Relaxed surfaces of Ta3W (Fm-3m)

Miller indices refer to the conventional cell with roughly a = 6.6 Å. A slab's termination, or an adsorbate's site, needn't be the most stable one. Unless it was free, the lattice is the bulk crystal's, which may come from another functional.

A (110) slab (12 Ta and 4 W atoms), relaxed in RPBE:
16
Lattice="4.6608 0 0 0 6.5913 0 0 0 21.8912" pbc="T T F"
Ta 0 0 7.474
Ta 2.33 1.663 7.542
Ta 2.33 4.928 7.542
W 0 3.296 7.627
W 2.33 0 9.754
Ta 0 1.641 9.78
Ta 2.33 3.296 9.785
Ta 0 4.951 9.78
Ta 0 0 12.106
Ta 2.33 1.655 12.111
W 0 3.296 12.137
Ta 2.33 4.936 12.111
W 2.33 0 14.264
Ta 0 1.633 14.349
Ta 0 4.959 14.349
Ta 2.33 3.296 14.417

A (110) slab with N added as an adsorbate (1 N, 24 Ta and 8 W atoms), relaxed in RPBE with the first 16 atoms held:
33
Lattice="4.6608 6.5913 0 -4.6608 6.5913 0 0 0 21.8912" pbc="T T F"
Ta 0 0 6.224
Ta 0 6.591 6.224
Ta -2.33 4.928 6.292
Ta 2.33 4.928 6.292
Ta -2.33 8.254 6.292
Ta 2.33 8.254 6.292
W 0 3.296 6.377
W 0 9.887 6.377
Ta 0 1.641 8.53
Ta -2.33 3.296 8.535
Ta 2.33 3.296 8.535
Ta 0 4.951 8.53
W -2.33 6.591 8.504
W 2.33 6.591 8.504
Ta 0 8.232 8.53
Ta 0 11.542 8.53
Ta -2.33 4.862 10.82
Ta 2.33 5.001 10.821
W 0.016 3.296 10.883
Ta -4.637 6.592 10.857
Ta -0.024 6.592 10.857
Ta 2.33 8.247 10.886
Ta -2.33 8.257 10.871
W -0.016 9.887 10.883
Ta 0.098 1.636 13.094
Ta -0.028 4.962 13.118
W -2.33 6.281 13.067
W 2.33 6.667 13.065
Ta -0.098 8.227 13.094
Ta 0.028 11.554 13.118
Ta 2.33 3.637 13.222
Ta 2.33 9.798 13.244
N -2.33 8.233 13.418

A (110) slab with N added as an adsorbate (1 N, 24 Ta and 8 W atoms), relaxed in RPBE with the first 16 atoms held:
33
Lattice="4.6608 6.5913 0 -4.6608 6.5913 0 0 0 21.8912" pbc="T T F"
Ta 0 0 6.224
Ta 0 6.591 6.224
Ta -2.33 4.928 6.292
Ta 2.33 4.928 6.292
Ta -2.33 8.254 6.292
Ta 2.33 8.254 6.292
W 0 3.296 6.377
W 0 9.887 6.377
Ta 0 1.641 8.53
Ta -2.33 3.296 8.535
Ta 2.33 3.296 8.535
Ta 0 4.951 8.53
W -2.33 6.591 8.504
W 2.33 6.591 8.504
Ta 0 8.232 8.53
Ta 0 11.542 8.53
Ta -4.646 6.593 10.84
Ta 0.015 6.589 10.84
W 0.007 3.296 10.856
Ta -2.326 4.942 10.867
Ta 2.342 4.921 10.875
Ta 2.335 8.24 10.867
Ta -2.319 8.262 10.875
W 0.005 9.887 10.916
W -2.306 6.631 13.014
W 2.355 6.552 13.014
Ta 0.08 8.13 13.121
Ta 2.256 9.887 13.149
Ta 0.08 11.644 13.121
Ta 0.029 1.691 13.158
Ta 0.029 4.901 13.158
Ta -2.15 9.887 13.319
N 0.71 3.296 14.208

A (110) slab with O added as an adsorbate (1 O, 24 Ta and 8 W atoms), relaxed in RPBE with the first 16 atoms held:
33
Lattice="4.6608 6.5913 0 -4.6608 6.5913 0 0 0 21.8912" pbc="T T F"
Ta 0 0 6.224
Ta 0 6.591 6.224
Ta -2.33 4.928 6.292
Ta 2.33 4.928 6.292
Ta -2.33 8.254 6.292
Ta 2.33 8.254 6.292
W 0 3.296 6.377
W 0 9.887 6.377
Ta 0 1.641 8.53
Ta -2.33 3.296 8.535
Ta 2.33 3.296 8.535
Ta 0 4.951 8.53
W -2.33 6.591 8.504
W 2.33 6.591 8.504
Ta 0 8.232 8.53
Ta 0 11.542 8.53
Ta -0.01 6.588 10.841
Ta 4.65 6.595 10.841
W -0.009 3.296 10.88
Ta -2.342 4.93 10.865
Ta 2.324 4.941 10.864
Ta -2.337 8.241 10.864
Ta 2.319 8.252 10.865
W 0.002 9.887 10.905
W -2.354 6.567 13.011
W 2.307 6.616 13.011
Ta -0.028 1.693 13.149
Ta -0.028 4.899 13.149
Ta -0.057 8.138 13.114
Ta -2.243 9.887 13.139
Ta -0.057 11.636 13.114
Ta 2.148 9.887 13.239
O -0.719 3.296 14.279

A (110) slab with O added as an adsorbate (1 O, 24 Ta and 8 W atoms), relaxed in RPBE with the first 16 atoms held:
33
Lattice="4.6608 6.5913 0 -4.6608 6.5913 0 0 0 21.8912" pbc="T T F"
Ta 0 0 6.224
Ta 0 6.591 6.224
Ta -2.33 4.928 6.292
Ta 2.33 4.928 6.292
Ta -2.33 8.254 6.292
Ta 2.33 8.254 6.292
W 0 3.296 6.377
W 0 9.887 6.377
Ta 0 1.641 8.53
Ta -2.33 3.296 8.535
Ta 2.33 3.296 8.535
Ta 0 4.951 8.53
W -2.33 6.591 8.504
W 2.33 6.591 8.504
Ta 0 8.232 8.53
Ta 0 11.542 8.53
Ta 0 6.615 10.837
Ta 0 13.159 10.837
W 0 3.296 10.872
Ta -2.327 4.936 10.865
Ta 2.327 4.936 10.865
Ta -2.334 8.246 10.864
Ta 2.334 8.246 10.864
W 0 9.887 10.905
W -2.33 6.591 13.01
W 2.33 6.591 13.01
Ta 0 1.637 13.131
Ta 0 4.954 13.132
Ta 0 8.219 13.118
Ta 0 11.555 13.117
Ta -2.279 9.886 13.178
Ta 2.279 9.886 13.178
O 0 3.296 14.303
